Relaxed point defects in HgCd2O3 (R-3m)

Each is one defect in a periodic cell, named by the atoms that it adds and removes. Nearby atoms may have rearranged, and its site needn't be the most stable one. Unless it was free, the lattice is the bulk crystal's, which may come from another functional.

One interstitial Ni atom (Cd26Hg13NiO39, net moment 1.1 μB), relaxed in r2SCAN with the lattice free:
79
Lattice="6.7525 -2.0348 8.9558 1.8263 -6.9072 -9.0146 0.287 0.1 -27.0665" pbc="T T T"
O 2.084 -4.849 -31.564
Cd 2.082 -6.826 -30.193
O 3.798 -5.816 -29.059
Hg 3.732 -5.851 -27.073
Hg 2.023 -2.882 -27.044
O 3.667 -5.897 -25.088
O 1.966 -2.914 -25.06
Cd 1.966 -4.908 -23.902
Cd 5.369 -4.872 -23.929
Cd 3.675 -1.904 -23.913
Cd 7.089 -7.746 -23.816
O 5.366 -6.898 -22.594
O 3.659 -3.888 -22.603
O 1.937 -0.866 -22.589
Cd 3.653 -5.883 -21.259
Cd 7.151 -5.876 -21.28
Cd 5.407 -2.9 -21.33
Cd 1.972 -2.929 -21.223
O 5.412 -4.909 -20.233
O 3.685 -1.861 -20.234
O 7.145 -7.846 -20.058
O 2.013 -4.863 -19.982
Hg 5.442 -5.037 -18.263
Hg 3.577 -1.77 -18.263
Hg 7.068 -7.893 -18.068
Hg 6.991 -1.972 -18.149
Hg 1.974 -4.854 -17.994
Ni 4.974 -3.141 -16.379
O 5.452 -4.968 -16.241
O 6.708 -2.099 -16.158
O 3.633 -1.794 -16.242
O 6.984 -7.933 -16.082
O 1.896 -4.87 -16.003
Cd 5.313 -6.913 -14.871
Cd 1.849 -0.952 -14.876
Cd 7.088 -4.005 -14.799
Cd 3.429 -3.999 -14.58
O 7 -5.939 -13.557
O 5.26 -2.959 -13.559
O 3.614 -5.954 -13.505
O 1.819 -2.891 -13.488
Cd 7.036 -7.902 -12.204
Cd 5.31 -4.931 -12.162
Cd 3.576 -1.914 -12.159
Cd 1.827 -4.914 -12.114
O 7.047 -3.931 -11.054
O 1.919 -6.899 -11.026
O 5.339 -6.905 -11.013
O 3.585 -3.919 -11.018
O 1.874 -0.927 -11.001
Hg 6.974 -3.955 -9.065
Hg 5.231 -6.921 -9.032
Hg 3.512 -3.968 -9.03
Hg 1.822 -0.934 -9.018
O 6.902 -3.979 -7.078
O 5.118 -6.935 -7.048
O 3.438 -4.013 -7.044
O 1.773 -0.941 -7.033
Cd 6.867 -5.948 -5.9
Cd 5.178 -2.992 -5.88
Cd 3.439 -5.948 -5.85
Cd 1.789 -2.924 -5.85
O 6.948 -7.899 -4.571
O 6.886 -1.983 -4.562
O 5.193 -4.94 -4.541
O 3.489 -1.987 -4.523
Cd 5.204 -6.875 -3.239
Cd 6.898 -3.953 -3.199
Cd 3.5 -3.944 -3.171
Cd 1.797 -1 -3.17
O 6.909 -5.931 -1.994
O 1.799 -2.954 -1.963
O 5.216 -2.957 -2.01
Hg 6.861 -5.938 -0.008
Hg 5.151 -2.97 -0.029
O 6.816 -5.939 1.975
O 5.083 -2.99 1.952
Cd 6.805 -2.025 3.113
O 6.828 -4.001 4.442
